Relaxed structures from a DFT study of As on N's site next to As on N's site in GaN (P63mc)

They can include metastable forms and reference structures, such as a clean host or a free molecule. Learned potentials proposed many of the starting structures, and made any amorphous part.

A periodic cell (As2Ga150N148, charge +2), relaxed in r2SCAN:
300
Lattice="15.919 0 0 -7.9595 13.7863 0 0 0 15.5531" pbc="T T T"
Ga -0.003 1.797 0.002
Ga 3.186 1.797 0.002
Ga 6.353 1.869 0
Ga 12.749 1.869 0
Ga 1.591 4.423 0.013
Ga -1.609 4.537 0.002
Ga 4.792 4.537 0.002
Ga -3.163 7.343 0.011
Ga 6.345 7.343 0.011
Ga 9.551 7.35 -0.001
Ga -4.791 10.11 0
Ga 7.973 10.11 0
Ga -6.368 12.852 0
Ga -3.215 12.903 0.003
Ga 6.398 12.903 0.003
Ga -0.053 13.003 0.008
Ga 3.236 13.003 0.008
Ga 0.026 7.014 0.14
Ga 3.157 7.014 0.14
Ga -1.753 10.275 0.113
Ga 4.936 10.275 0.113
Ga 1.591 10.712 0.429
N 9.551 1.854 1.95
N 9.551 7.353 1.949
N -4.773 10.103 1.947
N 7.955 10.103 1.947
N -6.368 12.853 1.95
N 0 1.816 1.953
N 3.183 1.816 1.953
N 6.359 1.843 1.951
N 12.742 1.843 1.951
N -1.59 4.58 1.955
N 1.591 4.551 1.967
N 4.772 4.58 1.955
N 7.955 4.601 1.95
N 11.146 4.601 1.95
N 0.008 7.293 2.045
N 3.175 7.293 2.045
N -3.174 7.351 1.96
N 6.357 7.351 1.96
N -1.603 10.123 2.007
N 4.785 10.123 2.007
N -3.182 12.863 1.954
N 0.001 12.887 1.968
N 3.181 12.887 1.968
N 6.364 12.863 1.954
N 1.591 10.198 2.204
Ga 1.591 0.903 2.598
Ga 4.776 0.918 2.602
Ga 14.326 0.918 2.602
Ga 7.954 0.958 2.603
Ga 11.147 0.958 2.603
Ga -0.008 3.646 2.606
Ga 3.191 3.646 2.606
Ga 6.371 3.677 2.6
Ga 9.551 3.693 2.595
Ga 12.73 3.677 2.6
Ga -1.617 6.399 2.639
Ga 4.8 6.399 2.639
Ga 7.963 6.433 2.594
Ga 11.139 6.433 2.594
Ga -3.205 9.176 2.623
Ga -0.02 9.162 2.637
Ga 3.203 9.162 2.637
Ga 6.387 9.176 2.623
Ga 9.551 9.186 2.594
Ga -4.777 11.943 2.597
Ga 7.96 11.943 2.597
Ga -1.592 11.98 2.636
Ga 4.775 11.98 2.636
Ga 1.591 6.363 2.681
Ga 1.591 12.078 2.762
N 1.591 0.91 4.547
N 4.778 0.916 4.548
N 7.958 0.935 4.548
N 11.143 0.935 4.548
N 14.323 0.916 4.548
N 6.371 3.677 4.547
N 9.551 3.684 4.544
N 12.731 3.677 4.547
N 7.962 6.435 4.542
N 11.139 6.435 4.542
N 9.551 9.19 4.541
N -4.776 11.944 4.543
N 7.959 11.944 4.543
N -0.005 3.663 4.551
N 3.188 3.663 4.551
N -1.605 6.42 4.572
N 1.591 6.408 4.602
N 4.788 6.42 4.572
N -3.189 9.188 4.558
N -0.008 9.18 4.573
N 3.19 9.18 4.573
N 6.371 9.188 4.558
N -1.59 11.956 4.567
N 4.773 11.956 4.567
N 1.591 11.99 4.653
Ga 0 1.826 5.191
Ga 3.183 1.826 5.191
Ga 6.363 1.846 5.192
Ga 12.739 1.846 5.192
Ga 9.551 1.853 5.193
Ga -1.595 4.579 5.197
Ga 1.591 4.559 5.202
Ga 4.778 4.579 5.197
Ga 7.96 4.599 5.188
Ga 11.142 4.599 5.188
Ga -3.196 7.346 5.195
Ga -0.011 7.335 5.2
Ga 3.193 7.335 5.2
Ga 6.378 7.346 5.195
Ga 9.551 7.352 5.187
Ga -4.784 10.111 5.19
Ga -1.602 10.112 5.195
Ga 1.591 10.111 5.194
Ga 4.784 10.112 5.195
Ga 7.966 10.111 5.19
Ga -6.368 12.862 5.188
Ga -3.196 12.87 5.193
Ga -0.024 12.904 5.223
Ga 3.207 12.904 5.223
Ga 6.378 12.87 5.193
N 0 1.829 7.138
N 3.182 1.829 7.138
N 6.364 1.842 7.14
N 9.551 1.846 7.141
N 12.738 1.842 7.14
N -1.592 4.584 7.14
N 1.591 4.569 7.14
N 4.775 4.584 7.14
N 7.959 4.598 7.138
N 11.143 4.598 7.138
N -3.192 7.35 7.137
N -0.007 7.341 7.14
N 3.19 7.341 7.14
N 6.375 7.35 7.137
N 9.551 7.354 7.138
N -4.783 10.111 7.135
N -1.603 10.116 7.139
N 1.591 10.116 7.145
N 4.786 10.116 7.139
N 7.966 10.111 7.135
N -6.368 12.862 7.137
N -3.194 12.87 7.137
N -0.017 12.891 7.149
N 3.2 12.891 7.149
N 6.377 12.87 7.137
Ga 1.591 6.409 7.74
Ga -0.014 9.183 7.744
Ga 3.196 9.183 7.744
Ga 1.591 11.983 7.731
Ga 1.591 0.912 7.776
Ga 4.774 0.92 7.778
Ga 7.956 0.939 7.787
Ga 11.145 0.939 7.787
Ga 14.328 0.92 7.778
Ga -0.004 3.663 7.78
Ga 3.186 3.663 7.78
Ga 6.37 3.677 7.78
Ga 9.551 3.684 7.779
Ga 12.732 3.677 7.78
Ga -1.607 6.42 7.762
Ga 4.79 6.42 7.762
Ga 7.964 6.433 7.78
Ga 11.138 6.433 7.78
Ga -3.199 9.185 7.762
Ga 6.381 9.185 7.762
Ga 9.551 9.189 7.779
Ga -4.78 11.947 7.778
Ga 7.963 11.947 7.778
Ga -1.602 11.962 7.766
Ga 4.784 11.962 7.766
N 1.591 0.912 9.728
N 4.776 0.92 9.728
N 7.958 0.938 9.734
N 11.144 0.938 9.734
N 14.326 0.92 9.728
N -0.005 3.665 9.728
N 3.188 3.665 9.728
N 6.37 3.679 9.73
N 9.551 3.687 9.73
N 12.731 3.679 9.73
N -1.611 6.417 9.707
N 1.591 6.398 9.679
N 4.794 6.417 9.707
N 7.96 6.436 9.732
N 11.141 6.436 9.732
N -3.204 9.182 9.71
N -0.019 9.18 9.7
N 3.202 9.18 9.7
N 6.386 9.182 9.71
N 9.551 9.19 9.732
N -4.776 11.945 9.73
N 7.959 11.945 9.73
N -1.595 11.97 9.711
N 1.591 12.009 9.666
N 4.778 11.97 9.711
Ga 1.591 10.164 10.176
Ga 0 7.302 10.278
Ga 3.183 7.302 10.278
Ga -1.631 10.131 10.284
Ga 4.814 10.131 10.284
Ga -0.004 12.887 10.348
Ga 3.187 12.887 10.348
Ga 0.001 1.829 10.364
Ga 3.182 1.829 10.364
Ga 6.362 1.845 10.365
Ga 12.74 1.845 10.365
Ga 9.551 1.854 10.368
Ga -1.594 4.585 10.363
Ga 1.591 4.571 10.356
Ga 4.777 4.585 10.363
Ga 7.959 4.6 10.367
Ga 11.143 4.6 10.367
Ga -3.185 7.349 10.36
Ga 6.367 7.349 10.36
Ga 9.551 7.352 10.369
Ga -4.782 10.109 10.364
Ga 7.964 10.109 10.364
Ga -6.368 12.863 10.366
Ga -3.191 12.874 10.362
Ga 6.373 12.874 10.362
N 1.591 10.206 12.093
N 0.012 7.304 12.227
N 3.171 7.304 12.227
N -1.625 10.139 12.24
N 4.807 10.139 12.24
N 0.002 1.823 12.316
N 3.181 1.823 12.316
N 6.36 1.847 12.316
N 12.742 1.847 12.316
N 9.551 1.856 12.321
N -1.587 4.59 12.318
N 1.591 4.566 12.309
N 4.769 4.59 12.318
N 7.955 4.606 12.321
N 11.146 4.606 12.321
N -3.169 7.356 12.324
N 6.352 7.356 12.324
N 9.551 7.353 12.324
N -4.772 10.105 12.324
N 7.955 10.105 12.324
N -6.368 12.856 12.32
N -3.186 12.868 12.318
N -0.005 12.887 12.313
N 3.188 12.887 12.313
N 6.369 12.868 12.318
Ga 0.016 9.207 12.533
Ga 3.166 9.207 12.533
Ga 7.956 0.947 12.947
Ga 11.146 0.947 12.947
Ga -1.578 6.426 12.943
Ga 1.591 6.396 12.936
Ga 4.76 6.426 12.943
Ga -3.172 9.194 12.935
Ga 6.354 9.194 12.935
Ga 9.551 9.188 12.948
Ga -1.592 11.961 12.933
Ga 1.591 11.978 12.915
Ga 4.774 11.961 12.933
Ga 1.591 0.907 12.954
Ga 4.776 0.921 12.95
Ga 14.326 0.921 12.95
Ga -0.003 3.655 12.951
Ga 3.186 3.655 12.951
Ga 6.367 3.683 12.951
Ga 9.551 3.696 12.957
Ga 12.735 3.683 12.951
Ga 7.953 6.441 12.958
Ga 11.148 6.441 12.958
Ga -4.775 11.945 12.952
Ga 7.958 11.945 12.952
As 0.311 9.14 14.835
As 2.871 9.14 14.835
N 1.591 0.894 14.911
N 4.782 0.923 14.906
N 14.319 0.923 14.906
N 7.946 1.001 14.902
N 11.156 1.001 14.902
N -0.026 3.613 14.908
N 3.209 3.613 14.908
N 6.38 3.684 14.904
N 9.551 3.715 14.91
N 12.721 3.684 14.904
N 1.591 6.211 14.914
N -1.601 6.375 14.913
N 4.784 6.375 14.913
N 7.946 6.456 14.914
N 11.156 6.456 14.914
N -3.145 9.199 14.91
N 6.328 9.199 14.91
N 9.551 9.188 14.906
N -4.772 11.939 14.911
N 7.954 11.939 14.911
N -1.601 12.011 14.907
N 4.784 12.011 14.907
N 1.591 12.205 14.893
Ga 9.551 1.889 15.55
Ga 7.957 4.614 15.551
Ga 11.145 4.614 15.551

A periodic cell (As2Ga150N148, charge +1, net moment 1 μB), relaxed in r2SCAN:
300
Lattice="15.919 0 0 -7.9595 13.7863 0 0 0 15.5531" pbc="T T T"
Ga -0.001 1.812 0.003
Ga 3.183 1.812 0.003
Ga 6.359 1.855 0
Ga 12.742 1.855 0
Ga -1.617 4.536 0.002
Ga 1.591 4.45 0.01
Ga 4.799 4.536 0.002
Ga -3.174 7.347 0.006
Ga 6.357 7.347 0.006
Ga -4.815 10.115 0.004
Ga 7.998 10.115 0.004
Ga -6.368 12.866 0.001
Ga -3.223 12.914 0.004
Ga 6.405 12.914 0.004
Ga -0.047 12.96 0.009
Ga 3.229 12.96 0.009
Ga 0.017 7.043 0.125
Ga 3.166 7.043 0.125
Ga -1.814 10.263 0.111
Ga 4.997 10.263 0.111
Ga 1.591 10.545 0.311
N 0.001 1.825 1.955
N 3.182 1.825 1.955
N 6.361 1.841 1.953
N 9.551 1.848 1.951
N 12.74 1.841 1.953
N -1.594 4.58 1.957
N 1.591 4.559 1.966
N 4.777 4.58 1.957
N 7.957 4.597 1.952
N 11.144 4.597 1.952
N 0.004 7.294 2.042
N 3.178 7.294 2.042
N -3.18 7.353 1.96
N 6.362 7.353 1.96
N 9.551 7.354 1.95
N -4.783 10.11 1.955
N -1.632 10.134 2.023
N 4.814 10.134 2.023
N 7.965 10.11 1.955
N -6.368 12.863 1.953
N -3.19 12.873 1.958
N -0.005 12.884 1.968
N 3.188 12.884 1.968
N 6.373 12.873 1.958
N 1.591 10.181 2.153
Ga 1.591 0.911 2.599
Ga 4.774 0.923 2.602
Ga 7.955 0.945 2.6
Ga 11.146 0.945 2.6
Ga 14.328 0.923 2.602
Ga -0.007 3.655 2.604
Ga 3.19 3.655 2.604
Ga 6.373 3.674 2.6
Ga 9.551 3.685 2.594
Ga 12.729 3.674 2.6
Ga -1.618 6.404 2.632
Ga 4.801 6.404 2.632
Ga 7.963 6.432 2.592
Ga 11.139 6.432 2.592
Ga -3.213 9.179 2.627
Ga -0.026 9.174 2.613
Ga 3.208 9.174 2.613
Ga 6.396 9.179 2.627
Ga 9.551 9.187 2.6
Ga -4.78 11.949 2.599
Ga 7.962 11.949 2.599
Ga -1.6 11.981 2.633
Ga 4.782 11.981 2.633
Ga 1.591 6.376 2.673
Ga 1.591 12.042 2.708
N 1.591 0.915 4.549
N 7.958 0.933 4.547
N 11.143 0.933 4.547
N 6.371 3.676 4.548
N 9.551 3.681 4.545
N 12.73 3.676 4.548
N 7.964 6.432 4.542
N 11.138 6.432 4.542
N 9.551 9.188 4.547
N -4.778 11.947 4.547
N 7.96 11.947 4.547
N 4.777 0.92 4.55
N 14.325 0.92 4.55
N -0.005 3.667 4.551
N 3.187 3.667 4.551
N -1.607 6.421 4.569
N 1.591 6.412 4.598
N 4.79 6.421 4.569
N -3.195 9.186 4.565
N -0.011 9.183 4.56
N 3.193 9.183 4.56
N 6.378 9.186 4.565
N -1.594 11.96 4.569
N 1.591 11.982 4.62
N 4.777 11.96 4.569
Ga 0 1.831 5.192
Ga 3.183 1.831 5.192
Ga 6.365 1.843 5.192
Ga 9.551 1.849 5.191
Ga 12.736 1.843 5.192
Ga -1.596 4.581 5.195
Ga 1.591 4.567 5.199
Ga 4.779 4.581 5.195
Ga 7.961 4.597 5.188
Ga 11.141 4.597 5.188
Ga -3.197 7.345 5.194
Ga -0.012 7.341 5.19
Ga 3.194 7.341 5.19
Ga 6.38 7.345 5.194
Ga 9.551 7.351 5.188
Ga -4.785 10.113 5.192
Ga -1.602 10.113 5.187
Ga 1.591 10.11 5.177
Ga 4.784 10.113 5.187
Ga 7.968 10.113 5.192
Ga -6.368 12.866 5.189
Ga -3.195 12.873 5.193
Ga -0.016 12.896 5.209
Ga 3.199 12.896 5.209
Ga 6.378 12.873 5.193
N 0 1.833 7.14
N 3.182 1.833 7.14
N 6.365 1.84 7.141
N 9.551 1.843 7.141
N 12.736 1.84 7.141
N -1.593 4.584 7.139
N 1.591 4.572 7.138
N 4.776 4.584 7.139
N 7.959 4.596 7.139
N 11.142 4.596 7.139
N -3.194 7.348 7.136
N -0.009 7.343 7.133
N 3.191 7.343 7.133
N 6.376 7.348 7.136
N 9.551 7.352 7.139
N -4.784 10.113 7.137
N -1.604 10.116 7.133
N 1.591 10.114 7.132
N 4.786 10.116 7.133
N 7.967 10.113 7.137
N -6.368 12.866 7.138
N -3.194 12.872 7.138
N -0.013 12.887 7.141
N 3.195 12.887 7.141
N 6.377 12.872 7.138
Ga 1.591 6.415 7.736
Ga -0.012 9.185 7.739
Ga 3.195 9.185 7.74
Ga 1.591 11.976 7.732
Ga 1.591 0.916 7.778
Ga 4.774 0.921 7.779
Ga 7.957 0.933 7.785
Ga 11.144 0.933 7.785
Ga 14.327 0.921 7.779
Ga -0.003 3.667 7.78
Ga 3.186 3.667 7.78
Ga 6.37 3.676 7.781
Ga 9.551 3.68 7.78
Ga 12.732 3.676 7.781
Ga -1.606 6.422 7.76
Ga 4.789 6.422 7.76
Ga 7.963 6.431 7.782
Ga 11.138 6.431 7.782
Ga -3.198 9.186 7.759
Ga 6.381 9.186 7.759
Ga 9.551 9.189 7.78
Ga -4.78 11.949 7.779
Ga 7.962 11.949 7.779
Ga -1.6 11.961 7.761
Ga 4.782 11.961 7.761
N 1.591 0.915 9.728
N 4.775 0.921 9.729
N 7.958 0.931 9.734
N 11.143 0.931 9.734
N 14.327 0.921 9.729
N -0.005 3.669 9.729
N 3.187 3.669 9.729
N 6.371 3.676 9.73
N 9.551 3.681 9.732
N 12.731 3.676 9.73
N -1.612 6.417 9.705
N 1.591 6.402 9.674
N 4.795 6.417 9.705
N 7.961 6.433 9.734
N 11.141 6.433 9.734
N -3.206 9.181 9.704
N -0.02 9.181 9.693
N 3.202 9.181 9.693
N 6.389 9.181 9.704
N 9.551 9.188 9.73
N -4.777 11.947 9.729
N 7.959 11.947 9.729
N -1.596 11.97 9.704
N 1.591 11.999 9.669
N 4.778 11.97 9.704
Ga 1.591 10.154 10.195
Ga -0.001 7.308 10.281
Ga 3.183 7.308 10.281
Ga -1.632 10.13 10.284
Ga 4.814 10.13 10.284
Ga 0.001 1.833 10.366
Ga 3.182 1.833 10.366
Ga 6.364 1.842 10.367
Ga 9.551 1.847 10.371
Ga 12.737 1.842 10.367
Ga -1.596 4.587 10.364
Ga 1.591 4.578 10.358
Ga 4.778 4.587 10.364
Ga 7.96 4.597 10.37
Ga 11.142 4.597 10.37
Ga -3.185 7.35 10.362
Ga 6.368 7.35 10.362
Ga 9.551 7.351 10.371
Ga -4.782 10.11 10.363
Ga 7.964 10.11 10.363
Ga -6.368 12.866 10.367
Ga -3.189 12.873 10.363
Ga -0.004 12.878 10.354
Ga 3.186 12.878 10.354
Ga 6.372 12.873 10.363
N 1.591 10.187 12.111
N 0.008 7.301 12.223
N 3.174 7.301 12.223
N -1.638 10.14 12.225
N 4.821 10.14 12.225
N 0.001 1.829 12.316
N 3.181 1.829 12.316
N 6.363 1.841 12.318
N 9.551 1.846 12.323
N 12.738 1.841 12.318
N -1.591 4.589 12.317
N 1.591 4.574 12.31
N 4.773 4.589 12.317
N 7.957 4.601 12.322
N 11.144 4.601 12.322
N -3.173 7.356 12.324
N 6.356 7.356 12.324
N 9.551 7.352 12.324
N -4.779 10.11 12.317
N 7.961 10.11 12.317
N -6.368 12.863 12.32
N -3.189 12.871 12.317
N -0.006 12.874 12.316
N 3.188 12.874 12.316
N 6.372 12.871 12.317
Ga 0.008 9.203 12.57
Ga 3.174 9.203 12.57
Ga -1.58 6.427 12.949
Ga 1.591 6.411 12.939
Ga 4.762 6.427 12.949
Ga -3.181 9.197 12.942
Ga 6.364 9.197 12.942
Ga 9.551 9.189 12.949
Ga -1.598 11.953 12.943
Ga 1.591 11.96 12.934
Ga 4.781 11.953 12.943
Ga 1.591 0.913 12.956
Ga 4.774 0.921 12.953
Ga 7.956 0.931 12.953
Ga 11.145 0.931 12.953
Ga 14.327 0.921 12.953
Ga -0.003 3.663 12.952
Ga 3.185 3.663 12.952
Ga 6.369 3.677 12.954
Ga 9.551 3.686 12.96
Ga 12.733 3.677 12.954
Ga 7.954 6.437 12.961
Ga 11.147 6.437 12.961
Ga -4.777 11.948 12.954
Ga 7.96 11.948 12.954
N 1.591 0.907 14.912
N 4.774 0.935 14.907
N 14.328 0.935 14.907
N 7.948 0.974 14.907
N 11.154 0.974 14.907
N -0.023 3.627 14.909
N 3.206 3.627 14.909
N 6.386 3.67 14.906
N 9.551 3.697 14.912
N 12.716 3.67 14.906
N 1.591 6.241 14.911
N -1.618 6.361 14.914
N 4.8 6.361 14.914
N 7.953 6.442 14.915
N 11.148 6.442 14.915
N -3.23 9.196 14.909
As 0.067 9.168 14.857
As 3.115 9.168 14.857
N 6.412 9.196 14.909
N 9.551 9.183 14.904
N -4.781 11.948 14.913
N 7.964 11.948 14.913
N -1.632 12.022 14.912
N 4.814 12.022 14.912
N 1.591 12.157 14.904
Ga 9.551 1.866 15.55
Ga 7.96 4.604 15.551
Ga 11.141 4.604 15.551
Ga 9.551 7.348 15.551

A periodic cell (As2Ga150N148), relaxed in r2SCAN:
300
Lattice="15.919 0 0 -7.9595 13.7863 0 0 0 15.5531" pbc="T T T"
Ga 0 1.823 0.004
Ga 3.182 1.823 0.004
Ga 6.364 1.844 0
Ga 12.738 1.844 0
Ga -1.621 4.538 0.002
Ga 1.591 4.47 0.009
Ga 4.804 4.538 0.002
Ga -3.181 7.355 0
Ga 6.364 7.355 0
Ga -4.837 10.119 0.007
Ga 8.02 10.119 0.007
Ga -6.368 12.876 0.002
Ga -3.227 12.92 0.004
Ga -0.042 12.925 0.005
Ga 3.225 12.925 0.005
Ga 6.41 12.92 0.004
Ga 0.012 7.071 0.11
Ga 3.17 7.071 0.11
Ga -1.867 10.246 0.101
Ga 5.05 10.246 0.101
Ga 1.591 10.434 0.234
N 0.001 1.831 1.957
N 3.181 1.831 1.957
N 6.363 1.839 1.955
N 9.551 1.842 1.952
N 12.739 1.839 1.955
N -1.598 4.579 1.959
N 1.591 4.564 1.966
N 4.78 4.579 1.959
N 7.959 4.594 1.953
N 11.143 4.594 1.953
N 0.001 7.293 2.039
N 3.181 7.293 2.039
N -3.184 7.354 1.959
N 6.367 7.354 1.959
N 9.551 7.354 1.951
N -4.79 10.115 1.961
N -1.652 10.14 2.031
N 4.834 10.14 2.031
N 7.973 10.115 1.961
N -6.368 12.87 1.956
N -3.196 12.879 1.96
N -0.009 12.879 1.966
N 3.191 12.879 1.966
N 6.379 12.879 1.96
N 1.591 10.167 2.127
Ga 1.591 0.917 2.6
Ga 4.772 0.925 2.602
Ga 7.956 0.935 2.596
Ga 11.145 0.935 2.596
Ga 14.329 0.925 2.602
Ga -0.007 3.662 2.603
Ga 3.19 3.662 2.603
Ga 6.374 3.671 2.599
Ga 9.551 3.679 2.593
Ga 12.728 3.671 2.599
Ga -1.618 6.409 2.624
Ga 4.8 6.409 2.624
Ga 7.963 6.431 2.589
Ga 11.139 6.431 2.589
Ga -3.219 9.182 2.629
Ga -0.029 9.184 2.589
Ga 3.211 9.184 2.589
Ga 6.401 9.182 2.629
Ga 9.551 9.187 2.604
Ga -4.781 11.952 2.6
Ga -1.605 11.978 2.628
Ga 4.787 11.978 2.628
Ga 7.964 11.952 2.6
Ga 1.591 6.386 2.664
Ga 1.591 12.015 2.674
N 7.959 0.931 4.546
N 11.143 0.931 4.546
N 6.372 3.675 4.549
N 9.551 3.678 4.546
N 12.73 3.675 4.549
N 7.965 6.429 4.542
N 11.137 6.429 4.542
N -0.014 9.184 4.55
N 3.196 9.184 4.55
N -4.779 11.949 4.55
N 7.961 11.949 4.55
N 1.591 0.919 4.551
N 4.776 0.923 4.551
N 14.326 0.923 4.551
N -0.005 3.67 4.551
N 3.187 3.67 4.551
N -1.609 6.421 4.566
N 1.591 6.415 4.594
N 4.792 6.421 4.566
N -3.2 9.184 4.569
N 6.383 9.184 4.569
N 9.551 9.187 4.552
N -1.597 11.962 4.569
N 1.591 11.978 4.6
N 4.779 11.962 4.569
Ga 0 1.835 5.192
Ga 3.183 1.835 5.192
Ga 6.367 1.841 5.191
Ga 9.551 1.845 5.189
Ga 12.735 1.841 5.191
Ga -1.597 4.584 5.193
Ga 1.591 4.572 5.197
Ga 4.78 4.584 5.193
Ga 7.962 4.595 5.188
Ga 11.14 4.595 5.188
Ga -3.198 7.345 5.193
Ga -0.013 7.346 5.181
Ga 3.195 7.346 5.181
Ga 6.381 7.345 5.193
Ga 9.551 7.349 5.188
Ga -4.786 10.113 5.193
Ga -1.602 10.113 5.179
Ga 1.591 10.108 5.162
Ga 4.784 10.113 5.179
Ga 7.968 10.113 5.193
Ga -6.368 12.869 5.19
Ga -3.194 12.874 5.192
Ga -0.011 12.889 5.2
Ga 3.194 12.889 5.2
Ga 6.377 12.874 5.192
N 0 1.835 7.141
N 3.183 1.835 7.141
N 6.366 1.84 7.141
N 9.551 1.841 7.141
N 12.735 1.84 7.141
N -1.594 4.585 7.139
N 1.591 4.574 7.137
N 4.777 4.585 7.139
N 7.96 4.595 7.14
N 11.141 4.595 7.14
N -3.195 7.347 7.135
N -0.01 7.343 7.127
N 3.192 7.343 7.127
N 6.377 7.347 7.135
N 9.551 7.351 7.14
N -4.785 10.115 7.138
N -1.604 10.116 7.128
N 1.591 10.113 7.121
N 4.787 10.116 7.128
N 7.968 10.115 7.138
N -6.368 12.869 7.139
N -3.195 12.873 7.137
N -0.01 12.884 7.135
N 3.193 12.884 7.135
N 6.377 12.873 7.137
Ga 1.591 6.419 7.734
Ga -0.011 9.187 7.736
Ga 3.193 9.187 7.736
Ga 1.591 11.97 7.732
Ga 1.591 0.918 7.779
Ga 4.774 0.921 7.78
Ga 7.958 0.928 7.785
Ga 11.143 0.928 7.784
Ga 14.327 0.921 7.78
Ga -0.003 3.67 7.78
Ga 3.186 3.67 7.78
Ga 6.37 3.675 7.781
Ga 9.551 3.678 7.781
Ga 12.732 3.675 7.781
Ga -1.605 6.424 7.76
Ga 4.788 6.424 7.76
Ga 7.963 6.431 7.784
Ga 11.139 6.431 7.784
Ga -3.197 9.186 7.757
Ga 6.38 9.186 7.757
Ga 9.551 9.189 7.78
Ga -4.78 11.95 7.779
Ga -1.598 11.96 7.757
Ga 4.781 11.96 7.757
Ga 7.962 11.95 7.779
N 1.591 0.918 9.729
N 4.775 0.922 9.729
N 7.959 0.927 9.733
N 11.143 0.927 9.733
N 14.327 0.922 9.729
N -0.004 3.672 9.729
N 3.187 3.672 9.729
N 6.371 3.675 9.731
N 9.551 3.678 9.732
N 12.731 3.675 9.731
N -1.612 6.419 9.704
N 1.591 6.406 9.672
N 4.795 6.419 9.704
N 7.961 6.432 9.734
N 11.141 6.432 9.734
N -3.208 9.18 9.7
N -0.02 9.183 9.686
N 3.202 9.183 9.686
N 6.39 9.18 9.7
N 9.551 9.187 9.729
N -4.778 11.949 9.728
N 7.96 11.949 9.728
N -1.597 11.97 9.7
N 1.591 11.993 9.67
N 4.779 11.97 9.7
Ga 1.591 10.147 10.209
Ga -0.001 7.314 10.286
Ga 3.183 7.314 10.286
Ga -1.631 10.129 10.287
Ga 4.814 10.129 10.287
Ga 0 1.836 10.368
Ga 3.182 1.836 10.368
Ga 6.366 1.839 10.369
Ga 9.551 1.841 10.373
Ga 12.736 1.839 10.369
Ga -1.596 4.59 10.367
Ga 1.591 4.584 10.36
Ga 4.779 4.59 10.367
Ga 7.96 4.596 10.372
Ga 11.142 4.596 10.372
Ga -3.185 7.352 10.366
Ga 6.367 7.352 10.366
Ga 9.551 7.352 10.373
Ga -4.782 10.111 10.364
Ga 7.964 10.111 10.364
Ga -6.368 12.868 10.369
Ga -3.188 12.872 10.365
Ga -0.003 12.872 10.358
Ga 3.186 12.872 10.358
Ga 6.371 12.872 10.365
N 1.591 10.175 12.12
N 0.006 7.302 12.222
N 3.176 7.302 12.222
N -1.647 10.14 12.217
N 4.829 10.14 12.217
N 0.001 1.834 12.317
N 3.181 1.834 12.317
N 6.365 1.838 12.319
N 9.551 1.839 12.325
N 12.736 1.838 12.319
N -1.594 4.589 12.318
N 1.591 4.579 12.311
N 4.776 4.589 12.318
N 7.959 4.598 12.323
N 11.143 4.598 12.323
N -3.176 7.356 12.324
N 6.359 7.356 12.324
N 9.551 7.351 12.324
N -4.783 10.114 12.312
N 7.966 10.114 12.312
N -6.368 12.869 12.32
N -3.192 12.873 12.315
N -0.007 12.867 12.316
N 3.189 12.867 12.316
N 6.374 12.873 12.315
Ga 0.004 9.203 12.611
Ga 3.179 9.203 12.611
Ga 1.591 6.421 12.943
Ga 1.591 11.946 12.947
Ga 1.591 0.918 12.957
Ga 4.773 0.922 12.955
Ga 7.956 0.92 12.958
Ga 11.145 0.92 12.958
Ga 14.328 0.922 12.955
Ga -0.003 3.669 12.954
Ga 3.185 3.669 12.954
Ga 6.369 3.675 12.957
Ga 9.551 3.679 12.962
Ga 12.732 3.675 12.957
Ga -1.58 6.431 12.955
Ga 4.763 6.431 12.955
Ga 7.955 6.436 12.964
Ga 11.147 6.436 12.964
Ga -3.188 9.201 12.952
Ga 6.37 9.201 12.952
Ga 9.551 9.192 12.953
Ga -4.779 11.949 12.956
Ga -1.603 11.946 12.951
Ga 4.785 11.946 12.951
Ga 7.961 11.949 12.956
N 1.591 0.917 14.913
N 4.768 0.943 14.907
N 14.333 0.943 14.907
N 7.948 0.955 14.91
N 11.153 0.955 14.91
N -0.021 3.636 14.91
N 3.204 3.636 14.91
N 6.389 3.661 14.908
N 9.551 3.683 14.914
N 12.713 3.661 14.908
N 1.591 6.257 14.909
N -1.628 6.353 14.916
N 4.811 6.353 14.916
N 7.958 6.431 14.917
N 11.143 6.431 14.917
N -3.301 9.193 14.908
As -0.054 9.188 14.878
As 3.236 9.188 14.878
N 6.483 9.193 14.908
N 9.551 9.179 14.902
N -4.789 11.956 14.915
N -1.653 12.028 14.914
N 4.836 12.028 14.914
N 7.972 11.956 14.915
N 1.591 12.128 14.908
Ga 9.551 1.849 15.549
Ga 9.551 7.348 15.548
Ga 7.962 4.597 15.551
Ga 11.14 4.597 15.551
